Relaxed surfaces of SbTiVO6 (P42nm)

Miller indices refer to the conventional cell with roughly a = 4.6 Å, c = 9.1 Å. A slab's termination, or an adsorbate's site, needn't be the most stable one. Unless it was free, the lattice is the bulk crystal's, which may come from another functional.

A (110) slab with O2H added as an adsorbate (1 H, 74 O, 12 Sb, 12 Ti and 12 V atoms, net moment 1 μB), relaxed in r2SCAN+U with the first 36 atoms held:
111
Lattice="6.5359 0 0 0 18.2895 0 0 0 23.825" pbc="T T F"
O 6.51 1.515 6.166
O 0.023 4.594 6.239
O 6.513 7.581 6.219
O 6.509 10.659 6.165
O 0.023 13.738 6.238
O 6.512 16.726 6.219
Ti 6.482 3.019 7.241
Sb 3.287 4.614 7.198
V 0.005 6.098 7.207
Ti 6.482 12.164 7.24
Sb 3.287 13.758 7.196
V 0.004 15.243 7.208
O 4.47 0.035 7.261
O 2.012 2.699 7.263
O 1.977 6.317 7.31
O 4.539 6.252 7.292
O 4.47 9.18 7.261
O 2.011 11.844 7.262
O 4.539 15.397 7.292
O 1.977 15.462 7.31
Sb 6.524 0.01 7.399
O 4.572 2.907 7.383
O 2.012 9.112 7.354
Sb 6.524 9.155 7.398
O 4.571 12.051 7.382
O 2.012 18.257 7.354
V 3.262 1.542 7.571
Ti 3.247 7.636 7.584
V 3.262 10.687 7.57
Ti 3.246 16.78 7.584
O 6.53 1.505 8.713
O 0.05 4.59 8.672
O 6.482 7.664 8.722
O 6.53 10.649 8.712
O 0.05 13.736 8.671
O 6.482 16.808 8.722
O 3.26 4.547 9.278
O 3.248 13.686 9.28
O 3.288 1.556 9.42
O 3.289 7.668 9.414
O 3.282 10.684 9.433
O 3.279 16.788 9.414
O 1.308 6.124 10.64
O 5.253 6.09 10.647
Ti 6.524 7.656 10.645
V 6.534 10.682 10.644
O 5.223 12.253 10.643
V 3.266 15.184 10.647
Sb 3.253 0.035 10.66
V 6.535 1.529 10.659
O 1.339 3.074 10.658
O 5.235 3.098 10.664
Ti 3.288 3.242 10.664
Sb 0.032 4.585 10.66
V 3.278 6.057 10.65
O 1.303 9.105 10.672
O 5.226 9.118 10.68
Sb 3.262 9.176 10.731
O 1.325 12.237 10.662
Ti 3.278 12.338 10.665
Sb 0.013 13.733 10.656
O 1.294 15.275 10.673
O 5.239 15.252 10.655
Ti 6.51 16.805 10.657
O 1.302 18.244 10.665
O 5.21 18.262 10.67
O 3.282 1.553 11.912
O 3.29 7.588 11.91
O 3.281 10.724 11.948
O 3.277 16.784 11.912
O 3.264 4.545 12.048
O 3.271 13.69 12.039
O 0.001 1.504 12.614
O 6.512 7.596 12.574
O 6.505 10.71 12.578
O 6.485 16.802 12.607
O 0.063 4.569 12.654
O 6.525 13.735 12.654
O 1.996 9.16 13.649
Ti 3.24 16.801 13.733
V 3.264 1.558 13.758
Ti 3.274 7.675 13.783
Sb 6.526 9.15 13.814
O 4.525 9.153 13.772
Sb 6.521 0.006 13.923
V 3.237 10.686 13.91
O 4.582 2.895 13.951
O 1.997 6.32 14.043
O 4.563 6.274 14.043
O 1.993 11.923 13.978
O 4.509 11.913 14.031
O 1.974 15.421 14.014
O 4.525 15.419 14.04
O 2.008 18.252 13.98
O 4.469 0.022 14.062
O 2.015 2.708 14.07
Ti 6.486 3.02 14.071
Sb 3.3 4.648 14.115
V 0.029 6.104 14.116
Ti 6.512 12.14 14.072
Sb 3.254 13.792 14.079
V 6.514 15.233 14.114
O 0.03 4.619 15.082
O 0.044 7.649 15.078
O 0.02 10.625 15.104
O 6.522 13.712 15.076
O 6.52 16.709 15.101
O 6.514 1.511 15.153
O 3.133 10.116 15.691
O 3.084 8.708 15.9
H 2.169 8.595 16.22

A (110) slab (72 O, 12 Sb, 12 Ti and 12 V atoms, net moment 2 μB), relaxed in r2SCAN+U with the first 36 atoms held:
108
Lattice="6.5359 0 0 0 18.2895 0 0 0 23.825" pbc="T T F"
O 6.51 1.515 6.166
O 0.023 4.594 6.239
O 6.513 7.581 6.219
O 6.509 10.659 6.165
O 0.023 13.738 6.238
O 6.512 16.726 6.219
Ti 6.482 3.019 7.241
Sb 3.287 4.614 7.198
V 0.005 6.098 7.207
Ti 6.482 12.164 7.24
Sb 3.287 13.758 7.196
V 0.004 15.243 7.208
O 4.47 0.035 7.261
O 2.012 2.699 7.263
O 1.977 6.317 7.31
O 4.539 6.252 7.292
O 4.47 9.18 7.261
O 2.011 11.844 7.262
O 4.539 15.397 7.292
O 1.977 15.462 7.31
Sb 6.524 0.01 7.399
O 4.572 2.907 7.383
O 2.012 9.112 7.354
Sb 6.524 9.155 7.398
O 4.571 12.051 7.382
O 2.012 18.257 7.354
V 3.262 1.542 7.571
Ti 3.247 7.636 7.584
V 3.262 10.687 7.57
Ti 3.246 16.78 7.584
O 6.53 1.505 8.713
O 0.05 4.59 8.672
O 6.482 7.664 8.722
O 6.53 10.649 8.712
O 0.05 13.736 8.671
O 6.482 16.808 8.722
O 3.242 13.675 9.222
O 3.261 4.551 9.281
O 3.286 1.548 9.426
O 3.293 7.662 9.418
O 3.299 10.679 9.389
O 3.279 16.809 9.412
O 1.306 6.149 10.65
O 1.287 9.165 10.629
O 5.248 9.175 10.645
O 1.271 12.19 10.634
O 5.277 12.202 10.629
V 3.263 15.184 10.608
O 5.246 15.256 10.631
Sb 3.251 0.026 10.688
V 6.533 1.528 10.663
O 1.337 3.08 10.657
O 5.234 3.106 10.664
Ti 3.286 3.228 10.656
Sb 0.032 4.588 10.661
V 3.276 6.065 10.658
O 5.254 6.118 10.667
Ti 6.527 7.657 10.662
Sb 3.265 9.212 10.664
V 6.535 10.722 10.669
Ti 3.273 12.407 10.666
Sb 0.011 13.758 10.659
O 1.283 15.283 10.652
Ti 6.507 16.805 10.659
O 1.298 18.243 10.676
O 5.21 18.261 10.682
O 3.27 13.702 11.84
O 3.282 1.555 11.918
O 3.278 7.674 11.898
O 3.267 10.743 11.891
O 3.274 16.757 11.919
O 3.258 4.559 12.028
O 0.003 10.654 12.494
O 0.003 1.504 12.613
O 0.066 4.599 12.645
O 6.534 7.698 12.583
O 6.478 16.781 12.624
O 6.525 13.775 12.663
Ti 3.277 7.698 13.736
Ti 3.231 16.671 13.739
V 3.26 1.507 13.773
V 3.267 10.796 13.762
Sb 6.52 0.004 13.921
O 4.576 2.897 13.934
Sb 0.004 9.18 13.923
O 4.555 6.275 14.003
O 2.001 6.352 14.012
O 2.026 9.182 13.986
O 4.525 9.182 13.991
O 2.007 18.196 13.981
O 2.018 2.66 14.085
Ti 6.475 3.01 14.085
Sb 3.3 4.643 14.101
V 0.031 6.112 14.111
O 2.004 12.268 14.086
O 4.516 12.255 14.107
Ti 6.535 12.323 14.102
O 1.999 15.311 14.124
O 4.492 15.306 14.137
V 6.506 15.27 14.145
O 4.464 18.267 14.051
Sb 3.256 13.712 14.878
O 0.034 4.605 15.071
O 6.529 7.598 15.095
O 0.007 10.722 15.071
O 6.511 16.721 15.127
O 6.496 1.503 15.159
O 6.523 13.777 15.181
